Relaxed structures from a DFT study of Co at the Σ5 (210)[001] symmetric tilt grain boundary in bcc Nb

They can include metastable forms and reference structures, such as a clean host or a free molecule. Learned potentials proposed many of the starting structures, and made any amorphous part.

A periodic cell (CoNb135, net moment 1.3 μB), relaxed in r2SCAN with the first 16 atoms held:
136
Lattice="6.6069 7.3867 0 -6.6069 7.3867 0 0 0 25.4443" pbc="T T T"
Nb 0 0.588 0
Nb -4.955 5.632 0
Nb -1.652 5.632 0
Nb 1.652 5.633 0
Nb 4.955 5.632 0
Nb -3.303 7.975 0
Nb 0 7.975 0
Nb 3.303 7.975 0
Nb -1.21 2.853 1.214
Nb 2.094 2.853 1.214
Nb -1.21 10.24 1.214
Nb 2.094 10.24 1.214
Nb -2.094 2.853 24.23
Nb 1.21 2.853 24.23
Nb -2.094 10.24 24.23
Nb 1.21 10.24 24.23
Nb -3.097 5.152 2.092
Nb 0.206 5.151 2.092
Nb 3.509 5.15 2.098
Nb 0.206 12.539 2.099
Nb -4.824 7.401 2.572
Nb -1.524 7.401 2.57
Nb 1.777 7.4 2.569
Nb 5.084 7.397 2.57
Nb 0.2 2.163 3.388
Nb 3.504 9.549 3.387
Nb -3.103 9.554 3.398
Nb 0.199 9.555 3.396
Nb -1.446 4.427 4.187
Nb 1.855 4.426 4.19
Nb -1.446 11.814 4.197
Nb 1.857 11.815 4.192
Nb -3.144 6.667 4.913
Nb 0.156 6.667 4.911
Nb 3.461 6.659 4.918
Nb 0.159 14.048 4.921
Nb -4.791 8.832 5.609
Nb -1.49 8.836 5.618
Nb 1.812 8.832 5.602
Nb 5.119 8.827 5.595
Nb -3.127 3.681 6.37
Nb 0.192 3.683 6.371
Nb -3.117 11.072 6.39
Nb 0.184 11.073 6.384
Nb -1.496 5.923 7.136
Nb -4.798 5.931 7.16
Nb 1.811 5.926 7.153
Nb 5.115 5.919 7.17
Nb 0.154 0.708 7.838
Nb 3.45 8.092 7.837
Nb -3.148 8.108 7.866
Nb 0.15 8.109 7.856
Nb -1.46 2.938 8.554
Nb 1.859 2.947 8.584
Nb -1.458 10.328 8.619
Nb 1.837 10.333 8.567
Nb -3.122 5.205 9.339
Nb 0.175 5.207 9.341
Nb 3.485 5.194 9.368
Nb 0.179 12.582 9.377
Nb 5.064 7.35 10.175
Nb -4.808 7.371 10.175
Nb -1.547 7.369 10.153
Nb 1.738 7.366 10.164
Nb 0.201 2.224 10.654
Nb 0.142 9.581 10.739
Nb 3.484 9.608 10.653
Nb -3.069 9.601 10.788
Nb -1.252 4.519 11.497
Nb 2.029 4.505 11.508
Nb -1.232 11.853 11.522
Nb 2.061 11.901 11.498
Nb 3.287 6.73 12.748
Nb -0.06 6.826 12.689
Co -1.648 8.922 12.724
Nb -4.963 9.056 12.722
Nb 1.673 9.054 12.725
Nb 4.964 9.094 12.722
Nb 0.02 14.117 12.711
Nb -3.24 6.826 12.765
Nb -2.049 4.515 13.944
Nb 1.244 4.51 13.944
Nb -2.069 11.849 13.92
Nb 1.278 11.887 13.934
Nb -3.442 9.579 14.715
Nb -0.23 9.598 14.66
Nb -0.177 2.217 14.799
Nb 3.108 9.607 14.795
Nb 4.846 7.347 15.275
Nb -5.041 7.363 15.284
Nb -1.756 7.367 15.293
Nb 1.507 7.37 15.274
Nb -3.481 5.207 16.102
Nb -0.183 5.207 16.104
Nb 3.121 5.196 16.068
Nb -0.182 12.58 16.076
Nb -1.845 10.329 16.829
Nb -1.844 2.939 16.893
Nb 1.466 2.949 16.882
Nb 1.443 10.335 16.862
Nb -0.147 0.706 17.612
Nb -3.453 8.109 17.591
Nb -0.156 8.111 17.58
Nb 3.149 8.097 17.611
Nb -5.112 5.925 18.291
Nb -1.806 5.923 18.307
Nb 1.495 5.933 18.285
Nb 4.797 5.919 18.275
Nb -0.175 3.682 19.076
Nb 3.12 3.686 19.064
Nb -0.184 11.071 19.056
Nb 3.112 11.068 19.075
Nb -5.116 8.834 19.844
Nb -1.815 8.838 19.829
Nb 1.486 8.834 19.838
Nb 4.792 8.829 19.852
Nb -3.458 6.67 20.535
Nb -0.158 6.672 20.534
Nb 3.146 6.664 20.525
Nb -0.154 14.049 20.529
Nb -1.853 11.819 21.249
Nb -1.853 4.432 21.258
Nb 1.45 4.433 21.255
Nb 1.452 11.816 21.256
Nb -3.499 9.56 22.048
Nb -0.197 9.56 22.046
Nb -0.198 2.169 22.057
Nb 3.107 9.555 22.056
Nb -5.078 7.401 22.876
Nb -1.777 7.403 22.876
Nb 1.523 7.403 22.875
Nb 4.829 7.399 22.876
Nb 3.101 5.155 23.348
Nb -0.202 12.54 23.349
Nb -3.506 5.153 23.354
Nb -0.203 5.154 23.354

A periodic cell (CoNb136), relaxed in r2SCAN with the first 16 atoms held:
137
Lattice="6.6069 7.3867 0 -6.6069 7.3867 0 0 0 25.4443" pbc="T T T"
Nb 0 0.588 0
Nb -4.955 5.632 0
Nb -1.652 5.632 0
Nb 1.652 5.633 0
Nb 4.955 5.632 0
Nb -3.303 7.975 0
Nb 0 7.975 0
Nb 3.303 7.975 0
Nb -1.21 2.853 1.214
Nb 2.094 2.853 1.214
Nb -1.21 10.24 1.214
Nb 2.094 10.24 1.214
Nb -2.094 2.853 24.23
Nb 1.21 2.853 24.23
Nb -2.094 10.24 24.23
Nb 1.21 10.24 24.23
Nb -3.108 5.174 2.079
Nb 0.198 5.171 2.079
Nb 3.502 5.175 2.078
Nb 0.197 12.565 2.074
Nb -4.839 7.435 2.549
Nb -1.535 7.429 2.541
Nb 1.774 7.43 2.543
Nb 5.077 7.434 2.548
Nb 0.192 2.217 3.385
Nb -3.111 9.602 3.376
Nb 0.195 9.601 3.37
Nb 3.5 9.603 3.381
Nb -1.465 4.487 4.166
Nb 1.838 4.489 4.164
Nb -1.463 11.884 4.153
Nb 1.839 11.884 4.154
Nb -3.169 6.74 4.873
Nb 0.134 6.733 4.866
Nb 3.438 6.743 4.874
Nb 0.136 14.137 4.879
Nb -1.528 8.929 5.544
Nb -4.831 8.935 5.583
Nb 1.785 8.93 5.551
Nb 5.086 8.933 5.588
Nb -3.166 3.793 6.337
Nb -3.179 11.181 6.329
Nb 0.132 11.184 6.302
Nb 0.13 3.787 6.355
Nb -1.54 6.039 7.091
Nb 1.751 6.045 7.084
Nb -4.836 6.062 7.089
Nb 5.054 6.066 7.087
Nb 0.089 8.231 7.736
Nb 0.09 0.867 7.834
Nb -3.222 8.244 7.78
Nb 3.402 8.25 7.792
Nb -1.58 10.467 8.484
Nb 1.75 10.467 8.489
Nb -1.557 3.086 8.564
Nb 1.722 3.086 8.551
Nb 0.071 12.748 9.211
Nb -3.213 5.384 9.271
Nb 0.073 5.382 9.289
Nb 3.356 5.39 9.255
Nb -1.592 7.545 10.036
Nb 1.712 7.551 10.039
Nb -4.91 7.563 10.135
Nb 5.027 7.57 10.157
Nb 0.056 9.734 10.571
Nb 0.054 2.452 10.729
Nb -3.247 9.784 10.661
Nb 3.354 9.79 10.678
Nb -1.576 12.096 11.251
Nb 1.67 12.089 11.264
Nb 1.766 4.716 11.44
Nb -1.653 4.721 11.486
Nb 0.028 6.885 12.448
Nb -3.245 6.913 12.529
Nb 3.293 6.917 12.551
Nb -1.607 9.184 12.729
Nb 1.65 9.192 12.738
Nb -1.63 1.877 12.78
Nb -4.912 9.233 12.768
Nb 0.017 14.053 12.883
Co 0.007 11.362 13.052
Nb -2.376 11.824 13.746
Nb 2.321 11.846 13.809
Nb 1.401 4.459 14.01
Nb -1.456 4.49 14.094
Nb -0.017 9.602 14.844
Nb -0.013 2.028 14.89
Nb -3.351 9.434 14.884
Nb 3.323 9.424 14.882
Nb -1.696 7.196 15.243
Nb 1.641 7.193 15.245
Nb -4.981 7.199 15.287
Nb 4.933 7.205 15.273
Nb -0.047 12.474 15.834
Nb -3.341 5.084 16.25
Nb 3.253 5.091 16.201
Nb -0.029 5.062 16.26
Nb -1.706 10.238 16.9
Nb 1.598 10.231 16.909
Nb -1.702 2.802 16.988
Nb 1.598 2.802 16.982
Nb -3.371 7.983 17.648
Nb -0.068 8.017 17.572
Nb 3.24 7.972 17.641
Nb -0.064 0.548 17.658
Nb -5.052 5.823 18.322
Nb 1.569 5.847 18.348
Nb 4.881 5.823 18.308
Nb -1.738 5.85 18.36
Nb -0.107 3.572 19.129
Nb -3.395 10.97 19.113
Nb -0.106 10.994 19.051
Nb 3.179 10.967 19.121
Nb -5.056 8.734 19.901
Nb 4.841 8.73 19.899
Nb -1.749 8.769 19.866
Nb 1.527 8.763 19.864
Nb -3.418 6.6 20.566
Nb -0.126 6.612 20.553
Nb 3.169 6.596 20.557
Nb -0.123 13.971 20.552
Nb -1.825 4.362 21.295
Nb 1.474 4.365 21.291
Nb -1.828 11.753 21.27
Nb 1.477 11.751 21.274
Nb -0.176 2.108 22.087
Nb -3.477 9.509 22.082
Nb -0.178 9.51 22.077
Nb 3.122 9.505 22.078
Nb -5.063 7.362 22.895
Nb -1.764 7.368 22.889
Nb 1.533 7.367 22.886
Nb 4.832 7.361 22.895
Nb -3.501 5.119 23.375
Nb -0.198 5.122 23.374
Nb 3.102 5.12 23.372
Nb -0.2 12.506 23.36

A periodic cell (CoNb135, net moment 0.9 μB), relaxed in r2SCAN with the first 16 atoms held:
136
Lattice="6.6069 7.3867 0 -6.6069 7.3867 0 0 0 25.4443" pbc="T T T"
Nb 0 0.588 0
Nb -4.955 5.632 0
Nb -1.652 5.632 0
Nb 1.652 5.633 0
Nb 4.955 5.632 0
Nb -3.303 7.975 0
Nb 0 7.975 0
Nb 3.303 7.975 0
Nb -1.21 2.853 1.214
Nb 2.094 2.853 1.214
Nb -1.21 10.24 1.214
Nb 2.094 10.24 1.214
Nb -2.094 2.853 24.23
Nb 1.21 2.853 24.23
Nb -2.094 10.24 24.23
Nb 1.21 10.24 24.23
Nb -3.095 5.149 2.09
Nb 0.21 5.149 2.094
Nb 3.515 5.15 2.095
Nb 0.211 12.534 2.094
Nb -4.819 7.396 2.566
Nb -1.518 7.398 2.564
Nb 1.787 7.4 2.569
Nb 5.09 7.396 2.57
Nb 0.205 2.161 3.385
Nb 3.509 9.547 3.395
Nb -3.094 9.55 3.388
Nb 0.208 9.552 3.392
Nb -1.436 4.425 4.185
Nb 1.867 4.426 4.186
Nb -1.432 11.812 4.193
Nb 1.865 11.809 4.189
Nb -3.135 6.652 4.9
Nb 0.172 6.663 4.912
Nb 3.48 6.658 4.915
Nb 0.173 14.048 4.915
Nb -4.776 8.83 5.594
Nb -1.475 8.832 5.608
Nb 1.827 8.825 5.603
Nb 5.131 8.825 5.597
Nb -3.105 3.682 6.382
Nb 0.192 3.687 6.365
Nb -3.099 11.069 6.373
Nb 0.209 11.076 6.376
Nb -1.468 5.924 7.146
Nb -4.774 5.937 7.164
Nb 1.838 5.911 7.152
Nb 5.145 5.909 7.166
Nb 0.188 0.708 7.836
Nb -3.118 8.096 7.819
Nb 0.172 8.075 7.838
Nb 3.484 8.085 7.84
Nb 1.873 2.943 8.537
Nb -1.413 2.933 8.564
Nb -1.463 10.312 8.573
Nb 1.859 10.334 8.562
Nb -3.071 5.19 9.343
Nb 0.237 5.176 9.368
Nb 3.506 5.183 9.356
Nb 0.213 12.587 9.366
Nb 1.8 7.321 10.159
Nb 5.128 7.334 10.162
Nb -4.719 7.411 10.171
Nb -1.554 7.356 10.155
Co -3.115 9.619 10.431
Nb 0.252 2.212 10.639
Nb 0.198 9.57 10.606
Nb 3.518 9.592 10.671
Nb 2.244 4.352 11.542
Nb -1.167 4.473 11.51
Nb -1.218 11.83 11.54
Nb 2.07 11.921 11.486
Nb -1.868 9.173 12.508
Nb -4.831 9.039 12.64
Nb 3.306 6.747 12.682
Nb -0.036 6.784 12.666
Nb 4.981 9.042 12.723
Nb 1.607 9.101 12.707
Nb 0.046 14.141 12.716
Nb -3.268 6.701 12.95
Nb -2.038 4.492 13.945
Nb 1.236 4.526 13.922
Nb 1.27 11.906 13.946
Nb -2.041 11.928 13.961
Nb -0.243 9.632 14.704
Nb -0.175 2.226 14.771
Nb -3.506 9.619 14.784
Nb 3.096 9.614 14.774
Nb 1.514 7.38 15.242
Nb -5.078 7.375 15.318
Nb -1.763 7.396 15.278
Nb 4.839 7.373 15.282
Nb -3.493 5.223 16.109
Nb -0.188 5.213 16.091
Nb 3.1 5.222 16.1
Nb -0.183 12.609 16.117
Nb -1.859 2.948 16.887
Nb 1.444 2.961 16.877
Nb 1.427 10.333 16.862
Nb -1.85 10.352 16.863
Nb -0.161 0.728 17.62
Nb -3.463 8.112 17.62
Nb -0.169 8.112 17.58
Nb 3.135 8.113 17.607
Nb -5.124 5.932 18.309
Nb -1.819 5.934 18.302
Nb 1.483 5.94 18.285
Nb 4.784 5.94 18.296
Nb -0.195 3.694 19.076
Nb 3.108 3.697 19.076
Nb -0.198 11.078 19.073
Nb 3.106 11.074 19.07
Nb -1.825 8.842 19.845
Nb 1.477 8.841 19.842
Nb -5.131 8.844 19.859
Nb 4.779 8.844 19.855
Nb -3.47 6.673 20.539
Nb -0.168 6.675 20.526
Nb 3.136 6.673 20.53
Nb -0.167 14.058 20.539
Nb -1.862 4.436 21.262
Nb 1.44 4.438 21.258
Nb -1.863 11.821 21.259
Nb 1.444 11.818 21.259
Nb -0.205 2.174 22.058
Nb -3.508 9.562 22.055
Nb -0.204 9.559 22.05
Nb 3.099 9.557 22.057
Nb -5.086 7.402 22.882
Nb -1.783 7.403 22.879
Nb 1.518 7.403 22.875
Nb 4.823 7.402 22.88
Nb -3.51 5.154 23.353
Nb -0.206 5.156 23.354
Nb 3.096 5.157 23.352
Nb -0.208 12.539 23.353

A periodic cell (CoNb136), relaxed in r2SCAN with the first 16 atoms held:
137
Lattice="6.6069 7.3867 0 -6.6069 7.3867 0 0 0 25.4443" pbc="T T T"
Nb 0 0.588 0
Nb -4.955 5.632 0
Nb -1.652 5.632 0
Nb 1.652 5.633 0
Nb 4.955 5.632 0
Nb -3.303 7.975 0
Nb 0 7.975 0
Nb 3.303 7.975 0
Nb -1.21 2.853 1.214
Nb 2.094 2.853 1.214
Nb -1.21 10.24 1.214
Nb 2.094 10.24 1.214
Nb -2.094 2.853 24.23
Nb 1.21 2.853 24.23
Nb -2.094 10.24 24.23
Nb 1.21 10.24 24.23
Nb -3.083 5.136 2.075
Nb 0.219 5.141 2.081
Nb 3.522 5.139 2.081
Nb 0.222 12.521 2.079
Nb -4.804 7.39 2.543
Nb 5.107 7.385 2.548
Nb -1.506 7.388 2.555
Nb 1.801 7.385 2.556
Nb 0.233 2.156 3.362
Nb -3.082 9.544 3.369
Nb 0.224 9.531 3.369
Nb 3.529 9.531 3.362
Nb -1.406 4.408 4.157
Nb 1.896 4.421 4.17
Nb -1.414 11.798 4.165
Nb 1.894 11.794 4.157
Nb 0.209 6.644 4.893
Nb 3.511 6.646 4.899
Nb -3.094 6.651 4.873
Nb 0.202 14.04 4.862
Nb 5.174 8.812 5.547
Nb -4.736 8.834 5.552
Nb -1.436 8.822 5.564
Nb 1.861 8.798 5.558
Nb -3.043 3.644 6.305
Nb 0.257 3.675 6.34
Nb 0.236 11.043 6.33
Nb -3.056 11.073 6.365
Nb -4.714 5.897 7.047
Nb -1.384 5.905 7.098
Nb 5.173 5.912 7.108
Nb 1.896 5.909 7.151
Nb 0.214 0.697 7.745
Nb -3.029 8.112 7.773
Nb 0.238 8.07 7.823
Nb 3.529 8.06 7.809
Nb -1.353 2.897 8.507
Nb 1.932 2.948 8.535
Nb -1.382 10.319 8.541
Nb 1.914 10.288 8.481
Nb -2.987 5.133 9.185
Nb 0.294 12.541 9.217
Nb 0.289 5.171 9.325
Nb 3.595 5.221 9.393
Nb -4.588 7.372 9.863
Nb -1.456 7.335 10.194
Nb 1.817 7.344 10.168
Nb 5.234 7.33 10.181
Nb 0.27 2.17 10.609
Nb 3.575 9.527 10.568
Nb -3.054 9.632 10.639
Nb 0.257 9.615 10.617
Nb 2.302 11.816 11.408
Nb 2.113 4.465 11.538
Nb -1.175 4.552 11.453
Nb -1.104 11.934 11.529
Co 0.848 13.784 11.627
Nb 3.204 6.821 12.705
Nb -4.993 8.962 12.705
Nb -1.636 9.141 12.695
Nb 1.691 9.208 12.739
Nb -1.707 1.941 12.775
Nb -0.031 6.815 12.81
Nb -3.393 6.796 12.99
Nb -0.47 14.24 13.392
Nb 1.1 4.476 13.892
Nb -2.108 4.618 13.922
Nb 1.173 11.992 13.907
Nb -2.194 11.912 13.957
Nb -3.584 9.651 14.802
Nb -0.265 9.699 14.798
Nb -0.267 2.251 14.916
Nb 3.022 9.729 14.872
Nb -1.841 7.447 15.333
Nb 1.417 7.409 15.281
Nb -5.17 7.45 15.485
Nb 4.636 7.451 15.475
Nb 2.997 5.249 16.134
Nb -3.608 5.299 16.131
Nb -0.277 5.272 16.105
Nb -0.3 12.657 16.165
Nb -1.945 10.4 16.907
Nb 1.357 10.4 16.919
Nb 1.375 3.033 16.958
Nb -1.946 3.052 16.963
Nb -0.242 8.153 17.62
Nb -0.241 0.787 17.73
Nb -3.538 8.169 17.674
Nb 3.043 8.151 17.661
Nb -1.894 5.988 18.33
Nb 1.398 5.974 18.316
Nb -5.188 5.972 18.377
Nb 4.71 5.959 18.375
Nb 3.046 3.731 19.11
Nb -0.257 3.753 19.118
Nb -0.25 11.112 19.1
Nb 3.051 11.122 19.105
Nb -5.181 8.881 19.913
Nb -1.872 8.872 19.876
Nb 1.427 8.867 19.865
Nb 4.732 8.877 19.899
Nb -3.51 6.699 20.579
Nb -0.211 6.702 20.555
Nb 3.092 6.694 20.565
Nb -0.209 14.081 20.59
Nb -1.891 4.465 21.286
Nb 1.408 4.463 21.285
Nb -1.895 11.84 21.284
Nb 1.413 11.836 21.281
Nb -0.232 2.193 22.085
Nb -3.533 9.576 22.077
Nb -0.225 9.57 22.066
Nb 3.076 9.574 22.073
Nb -5.104 7.409 22.906
Nb -1.799 7.415 22.897
Nb 1.503 7.411 22.887
Nb 4.804 7.408 22.903
Nb -3.519 5.156 23.368
Nb -0.217 5.164 23.367
Nb 3.085 5.158 23.366
Nb -0.219 12.538 23.369

A periodic cell (CoNb135, net moment 0.6 μB), relaxed in r2SCAN with the first 16 atoms held:
136
Lattice="6.6069 7.3867 0 -6.6069 7.3867 0 0 0 25.4443" pbc="T T T"
Nb 0 0.588 0
Nb -4.955 5.632 0
Nb -1.652 5.632 0
Nb 1.652 5.633 0
Nb 4.955 5.632 0
Nb -3.303 7.975 0
Nb 0 7.975 0
Nb 3.303 7.975 0
Nb -1.21 2.853 1.214
Nb 2.094 2.853 1.214
Nb -1.21 10.24 1.214
Nb 2.094 10.24 1.214
Nb -2.094 2.853 24.23
Nb 1.21 2.853 24.23
Nb -2.094 10.24 24.23
Nb 1.21 10.24 24.23
Nb -3.101 5.157 2.094
Nb 0.2 5.159 2.092
Nb 3.502 5.161 2.093
Nb 0.199 12.546 2.094
Nb -4.835 7.409 2.564
Nb -1.529 7.409 2.57
Nb 1.773 7.411 2.567
Nb 5.072 7.412 2.566
Nb 0.189 2.179 3.395
Nb -3.113 9.566 3.389
Nb 0.191 9.567 3.393
Nb 3.494 9.564 3.401
Nb -1.46 4.441 4.193
Nb 1.841 4.448 4.193
Nb -1.462 11.831 4.189
Nb 1.843 11.829 4.193
Nb -3.166 6.677 4.908
Nb 0.142 6.681 4.915
Nb 3.439 6.686 4.916
Nb 0.139 14.069 4.908
Nb -1.513 8.847 5.59
Nb -4.821 8.859 5.597
Nb 1.787 8.857 5.62
Nb 5.085 8.853 5.612
Nb -3.157 3.713 6.385
Nb 0.14 3.712 6.379
Nb -3.157 11.101 6.378
Nb 0.155 11.1 6.381
Nb -4.824 5.955 7.142
Nb 5.081 5.947 7.158
Nb -1.533 5.959 7.162
Nb 1.758 5.962 7.156
Nb 0.104 0.73 7.829
Nb -3.197 8.128 7.825
Nb 0.111 8.141 7.853
Nb 3.41 8.116 7.862
Nb -1.525 10.341 8.544
Nb -1.535 2.983 8.586
Nb 1.779 2.975 8.568
Nb 1.763 10.373 8.603
Nb 3.439 5.222 9.354
Nb -3.212 5.26 9.368
Nb 0.117 5.255 9.366
Nb 0.084 12.637 9.365
Nb -4.898 7.387 10.13
Nb -1.582 7.422 10.148
Nb 1.726 7.397 10.163
Nb 5.029 7.368 10.162
Nb 0.122 2.251 10.669
Nb -3.171 9.66 10.684
Nb 0.051 9.744 10.734
Nb 3.397 9.675 10.7
Co -1.553 11.869 11.2
Nb -1.416 4.538 11.481
Nb 1.944 4.533 11.47
Nb 1.77 11.937 11.507
Nb -3.319 6.724 12.67
Nb 0.001 6.727 12.713
Nb 1.658 9.03 12.727
Nb 4.968 9.034 12.7
Nb -4.953 9.058 12.712
Nb -0.043 14.038 12.667
Nb 3.307 6.687 12.798
Nb -1.652 9.059 12.752
Nb -1.845 11.817 13.612
Nb 1.398 4.478 13.939
Nb -1.915 4.466 13.973
Nb 1.444 11.849 14.002
Nb -0.122 2.176 14.767
Nb 3.191 9.54 14.794
Nb -3.424 9.609 14.76
Nb -0.108 9.561 14.787
Nb 4.871 7.283 15.249
Nb -5.048 7.321 15.261
Nb -1.726 7.321 15.288
Nb 1.591 7.308 15.305
Nb 3.212 5.178 16.02
Nb -0.144 12.554 16.026
Nb -3.421 5.175 16.1
Nb -0.112 5.173 16.097
Nb -1.782 2.9 16.875
Nb 1.519 2.915 16.858
Nb -1.791 10.308 16.852
Nb 1.515 10.298 16.884
Nb -0.109 0.659 17.592
Nb 3.192 8.046 17.616
Nb -3.419 8.077 17.598
Nb -0.117 8.067 17.621
Nb -5.079 5.899 18.28
Nb -1.775 5.901 18.287
Nb 1.532 5.89 18.29
Nb 4.833 5.885 18.258
Nb -0.145 3.653 19.068
Nb 3.156 3.664 19.053
Nb -0.152 11.049 19.058
Nb 3.155 11.039 19.073
Nb -5.089 8.81 19.837
Nb -1.792 8.815 19.85
Nb 4.82 8.8 19.841
Nb 1.508 8.81 19.853
Nb -3.444 6.65 20.531
Nb -0.14 6.647 20.537
Nb 3.164 6.644 20.529
Nb -0.137 14.032 20.524
Nb -1.838 11.804 21.248
Nb -1.841 4.413 21.257
Nb 1.463 4.413 21.253
Nb 1.466 11.803 21.254
Nb -0.185 2.155 22.048
Nb -3.49 9.547 22.051
Nb -0.188 9.548 22.054
Nb 3.117 9.542 22.051
Nb -5.072 7.394 22.877
Nb -1.772 7.394 22.879
Nb 1.531 7.393 22.879
Nb 4.838 7.393 22.877
Nb -3.502 5.145 23.355
Nb -0.2 5.144 23.355
Nb 3.104 5.147 23.35
Nb -0.199 12.535 23.352

A periodic cell (CoNb135, net moment 1 μB), relaxed in r2SCAN with the first 16 atoms held:
136
Lattice="6.6069 7.3867 0 -6.6069 7.3867 0 0 0 25.4443" pbc="T T T"
Nb 0 0.588 0
Nb -4.955 5.632 0
Nb -1.652 5.632 0
Nb 1.652 5.633 0
Nb 4.955 5.632 0
Nb -3.303 7.975 0
Nb 0 7.975 0
Nb 3.303 7.975 0
Nb -1.21 2.853 1.214
Nb 2.094 2.853 1.214
Nb -1.21 10.24 1.214
Nb 2.094 10.24 1.214
Nb -2.094 2.853 24.23
Nb 1.21 2.853 24.23
Nb -2.094 10.24 24.23
Nb 1.21 10.24 24.23
Nb -3.087 5.154 2.094
Nb 0.215 5.157 2.095
Nb 3.519 5.157 2.091
Nb 0.218 12.542 2.09
Nb -4.812 7.406 2.56
Nb -1.506 7.404 2.562
Nb 1.794 7.408 2.564
Nb 5.098 7.408 2.561
Nb 0.217 2.181 3.389
Nb -3.086 9.556 3.376
Nb 0.218 9.564 3.393
Nb 3.52 9.561 3.397
Nb -1.424 4.443 4.187
Nb 1.88 4.445 4.19
Nb -1.421 11.83 4.181
Nb 1.88 11.827 4.182
Nb -3.112 6.684 4.908
Nb 0.182 6.686 4.905
Nb 3.491 6.675 4.901
Nb 0.199 14.074 4.894
Nb 1.85 8.84 5.608
Nb 5.152 8.845 5.597
Nb -4.759 8.863 5.59
Nb -1.456 8.864 5.598
Nb -3.085 11.092 6.341
Nb -3.084 3.72 6.371
Nb 0.218 3.708 6.364
Nb 0.221 11.098 6.356
Nb 5.135 5.945 7.135
Nb -4.772 5.969 7.129
Nb -1.436 5.968 7.141
Nb 1.883 5.941 7.154
Nb 0.17 0.737 7.828
Nb -3.119 8.144 7.832
Nb 0.202 8.126 7.836
Nb 3.503 8.122 7.824
Nb 1.897 3.014 8.542
Nb -1.455 10.405 8.546
Nb -1.421 2.961 8.555
Nb 1.864 10.355 8.563
Co 3.53 5.21 9.156
Nb -3.082 5.276 9.311
Nb 0.217 5.261 9.3
Nb 0.203 12.653 9.277
Nb 4.982 7.334 10.147
Nb -4.84 7.464 10.15
Nb 1.868 7.391 10.158
Nb -1.488 7.464 10.15
Nb 0.248 2.306 10.632
Nb -3.074 9.744 10.648
Nb 0.231 9.707 10.655
Nb 3.539 9.701 10.665
Nb 2.158 4.74 11.31
Nb -1.332 12.041 11.339
Nb -1.192 4.597 11.447
Nb 2.026 12.022 11.411
Nb -1.54 1.759 12.699
Nb -0.029 6.84 12.75
Nb -1.54 9.198 12.72
Nb 1.744 9.187 12.731
Nb -4.831 9.252 12.714
Nb -3.346 6.836 12.764
Nb -0.055 14.205 12.751
Nb 3.225 6.834 12.939
Nb -2.258 4.446 13.793
Nb 1.119 4.486 13.786
Nb -2.229 11.848 13.754
Nb 1.071 11.861 13.806
Nb -0.199 2.187 14.832
Nb -3.5 9.559 14.868
Nb -0.197 9.556 14.872
Nb 3.095 9.552 14.873
Nb -5.143 7.312 15.258
Nb -1.838 7.3 15.263
Nb 1.458 7.314 15.311
Nb 4.783 7.319 15.287
Nb -3.572 5.175 16.053
Nb -0.267 5.173 16.05
Nb 3.033 5.183 16.052
Nb -0.268 12.558 16.052
Nb -1.897 2.938 16.909
Nb 1.397 2.935 16.902
Nb -1.901 10.315 16.918
Nb 1.4 10.325 16.922
Nb -0.203 0.673 17.607
Nb -3.512 8.062 17.61
Nb -0.205 8.055 17.621
Nb 3.104 8.065 17.631
Nb -5.165 5.905 18.29
Nb -1.861 5.9 18.286
Nb 1.444 5.899 18.301
Nb 4.745 5.898 18.291
Nb -0.225 3.667 19.068
Nb 3.078 3.667 19.072
Nb -0.227 11.055 19.073
Nb 3.078 11.059 19.073
Nb -5.152 8.81 19.856
Nb -1.85 8.809 19.862
Nb 1.455 8.812 19.869
Nb 4.759 8.811 19.863
Nb -0.191 6.649 20.538
Nb 3.116 6.648 20.54
Nb -3.494 6.651 20.534
Nb -0.188 14.038 20.538
Nb -1.878 4.42 21.261
Nb 1.425 4.418 21.26
Nb -1.878 11.805 21.262
Nb 1.426 11.808 21.262
Nb -0.216 2.158 22.06
Nb -3.518 9.544 22.062
Nb -0.215 9.545 22.065
Nb 3.088 9.546 22.064
Nb -5.097 7.392 22.88
Nb -1.794 7.391 22.878
Nb 1.511 7.391 22.882
Nb 4.815 7.392 22.881
Nb -3.516 5.147 23.358
Nb -0.213 5.144 23.356
Nb 3.09 5.144 23.357
Nb -0.213 12.532 23.357
